Relaxed surfaces of GeCdIn2P4 (I-42m)

Miller indices refer to the conventional cell with roughly a = 5.8 Å, c = 11.3 Å. A slab's termination, or an adsorbate's site, needn't be the most stable one. Unless it was free, the lattice is the bulk crystal's, which may come from another functional.

A (110) slab (3 Cd, 3 Ge, 6 In and 12 P atoms), relaxed in r2SCAN+rVV10 with the first 8 atoms held:
24
Lattice="6.9778 0 0 -2.1312 6.6444 0 0 0 24.8044" pbc="T T F"
Cd 0 0 11.302
P 0.218 2.564 11.302
Ge 2.423 3.322 11.302
P 2.472 5.654 11.302
P 3.502 2.536 13.214
In 3.489 0 13.358
In -1.066 3.322 13.358
P -1.053 5.858 13.502
P -0.109 2.392 6.977
P 2.536 6.017 6.977
Cd 2.104 3.555 7.578
Ge 6.641 0.246 7.655
P -1.029 5.841 9.085
In -1.053 3.293 9.187
In 1.39 6.642 9.187
P 3.52 2.522 9.42
P 0.09 2.34 15.415
P 2.646 5.844 15.415
Ge -2.13 6.643 15.443
Cd 2.504 3.263 15.533
In 3.252 0.328 17.071
In 5.527 3.447 17.071
P -1.188 5.956 17.454
P 3.37 2.631 17.929

A (102) slab (6 Cd, 6 Ge, 12 In and 24 P atoms), relaxed in r2SCAN+rVV10:
48
Lattice="5.8154 0 0 0 16.1987 0 0 0 24.7481" pbc="T T F"
P 1.311 4.164 6.906
P 1.536 8.344 7.019
P 1.547 12.022 7.171
P 1.165 16.163 7.239
Cd 2.567 2.084 7.643
In 2.571 6.131 7.714
Ge 2.606 10.123 7.842
In 2.633 14.231 7.827
In 0.162 4.014 9.158
Cd 0.098 8.069 9.219
Ge 0.097 0.018 9.279
P 4.538 1.902 9.294
P 4.356 10.117 9.292
In 0.051 12.157 9.276
P 4.556 14.302 9.407
P 4.387 6.024 9.477
P 1.427 16.175 11.224
P 1.631 4.11 11.29
P 1.665 7.899 11.3
In 3.023 1.97 11.357
Ge 3.018 5.987 11.38
P 1.421 12.049 11.441
In 2.997 10.057 11.477
Cd 2.972 14.116 11.455
Cd 0.064 3.918 13.294
P 4.329 5.986 13.307
In 0.089 7.978 13.271
P 4.573 10.135 13.448
Ge 0.11 12.048 13.368
In 0.115 16.065 13.391
P 4.334 1.86 13.525
P 4.539 13.925 13.458
P 1.648 3.732 15.341
P 1.479 12.011 15.272
Ge 3.005 1.818 15.469
In 2.959 5.877 15.473
P 1.449 7.918 15.457
Cd 3.006 9.965 15.529
P 1.63 16.132 15.455
In 3.07 14.021 15.59
In 5.541 3.804 16.921
Ge 5.514 7.911 16.906
In 5.479 11.904 17.034
Cd 5.475 15.951 17.105
P 4.073 1.872 17.509
P 4.455 6.013 17.577
P 4.444 9.691 17.729
P 4.219 13.871 17.843

A (103) slab (8 Cd, 8 Ge, 16 In and 32 P atoms), relaxed in r2SCAN+rVV10:
64
Lattice="5.8154 0 0 0 20.7724 0 0 0 27.0059" pbc="T T F"
P 4.489 1.854 7.354
Ge 5.156 20.451 7.78
P 2.384 11.436 8.066
P 3.923 5.982 8.227
P 1.307 15.961 8.256
In 5.437 3.965 8.357
In 2.773 13.917 8.611
P 1.434 20.281 8.815
Cd 2.689 17.992 8.923
Cd 5.26 7.956 9.04
P 4.038 10.34 9.155
In 2.853 1.562 9.298
In 0.293 11.755 9.696
P 1.56 3.692 9.901
P 4.752 13.888 10.141
Ge 2.85 5.623 10.249
Ge 0.197 15.817 10.296
P 4.607 17.687 10.607
P 1.486 7.518 10.67
In 0.072 19.868 10.982
In 2.977 9.54 11.331
P 4.275 1.051 11.4
Cd 5.76 3.1 11.832
P 1.429 11.421 11.934
P 4.216 5.173 12.138
Cd 3.084 13.414 12.085
P 1.514 15.467 12.219
In 0.043 7.031 12.735
In 3.099 17.4 12.663
P 1.667 19.515 12.92
Ge 2.957 0.646 13.277
P 4.507 9.111 13.294
P 1.599 2.511 13.712
Ge 0.049 10.975 13.729
P 4.575 12.879 14.086
In 2.951 4.591 14.271
In 0.192 14.995 14.343
P 4.422 16.927 14.787
P 1.308 6.449 14.868
Cd 0.176 18.98 14.92
P 4.336 0.2 15.072
Cd 2.853 8.521 15.174
P 1.367 10.571 15.605
In 0.069 2.082 15.675
In 2.98 12.526 16.024
P 4.394 4.104 16.336
P 1.699 14.708 16.399
Ge 3.104 16.577 16.71
Ge 5.758 5.999 16.756
P 1.844 18.506 16.865
P 4.468 7.93 17.105
In 3.2 20.64 17.31
In 5.76 10.06 17.708
P 1.13 1.281 17.851
Cd 2.352 3.666 17.966
Cd 5.597 14.402 18.083
P 4.341 12.113 18.191
In 5.68 18.477 18.395
In 2.53 7.657 18.649
P 4.214 16.433 18.75
P 1.015 5.64 18.779
P 5.291 0.185 18.94
Ge 2.249 11.943 19.226
P 1.581 9.768 19.652

A (001) slab (6 Cd, 6 Ge, 12 In and 24 P atoms), relaxed in r2SCAN+rVV10 with the first 24 atoms held:
48
Lattice="8.2242 0 0 0 8.2242 0 0 0 29.9574" pbc="T T F"
P 4.112 1.912 11.493
P 0 2.2 11.493
P 0 6.024 11.493
P 4.112 6.312 11.493
Cd 0 0 12.827
Ge 4.112 0 12.827
Ge 0 4.112 12.827
Cd 4.112 4.112 12.827
P 2.2 0 14.162
P 6.024 0 14.162
P 1.912 4.112 14.162
P 6.312 4.112 14.162
In 2.056 2.056 15.646
In 6.168 2.056 15.646
In 2.056 6.168 15.646
In 6.168 6.168 15.646
P 0 1.912 17.13
P 4.112 2.2 17.13
P 4.112 6.024 17.13
P 0 6.312 17.13
Ge 0 0 18.465
Cd 4.112 0 18.465
Cd 0 4.112 18.465
Ge 4.112 4.112 18.465
Ge 0 0.17 6.837
Cd 0 2.797 7.365
Ge 4.112 3.168 7.724
Cd 4.112 0.377 7.755
P 2.146 4.085 8.44
P 6.078 4.085 8.44
P 1.779 8.192 8.485
P 6.445 8.192 8.485
In 2.041 1.985 10.032
In 6.183 1.985 10.032
In 2.051 6.144 9.981
In 6.174 6.144 9.981
P 2.245 4.113 19.796
P 5.98 4.113 19.796
P 1.87 8.223 19.815
P 6.354 8.223 19.815
In 2.265 2.03 21.309
In 5.959 2.03 21.309
In 2.264 6.193 21.313
In 5.96 6.193 21.313
P 0 3.086 22.273
P 0 5.135 22.275
P 4.112 1.123 22.833
P 4.112 7.104 22.835

A (211) slab (5 Cd, 5 Ge, 10 In and 20 P atoms), relaxed in r2SCAN+rVV10 with the first 14 atoms held:
40
Lattice="6.9778 0 0 -0.2921 10.7816 0 0 0 26.5842" pbc="T T F"
P 4.311 10.129 11.369
In 5.62 5.358 11.625
P 3.21 6.14 11.792
Ge 4.555 1.503 12.258
P 2.349 2.203 12.547
In 3.197 8.429 12.892
P 0.786 9.101 13.325
Cd 2.131 4.574 13.525
P 6.734 5.49 13.903
In 1.066 0.719 14.159
P 5.633 1.501 14.326
Ge 6.686 7.645 14.793
P 4.481 8.346 15.082
In 5.62 3.79 15.426
P 4.623 0.682 7.345
Ge 6.099 10.259 7.933
P 3.044 7.561 8.037
In 5.513 7.637 8.297
P 2.043 4.058 8.533
Cd 4.233 2.803 8.706
In 3.101 9.923 9.046
P 1.081 0.13 9.323
Ge 2.266 6.063 9.653
P 0.046 6.814 10.078
In 1.138 2.491 10.302
P 5.659 2.965 10.81
Cd 6.713 9.239 11.04
P 3.225 4.501 15.709
Cd 4.344 10.688 16.155
P 2.27 0.921 16.465
In 3.241 6.78 16.812
P 0.783 7.738 16.894
Ge 2.251 3.147 17.279
P 0.045 3.789 17.591
In 0.345 10.181 17.608
Cd 6.22 6.158 18.185
In 5.379 2.229 18.671
P 5.144 10.535 18.668
P 3.918 5.924 19.169
P 3.409 3.749 19.273
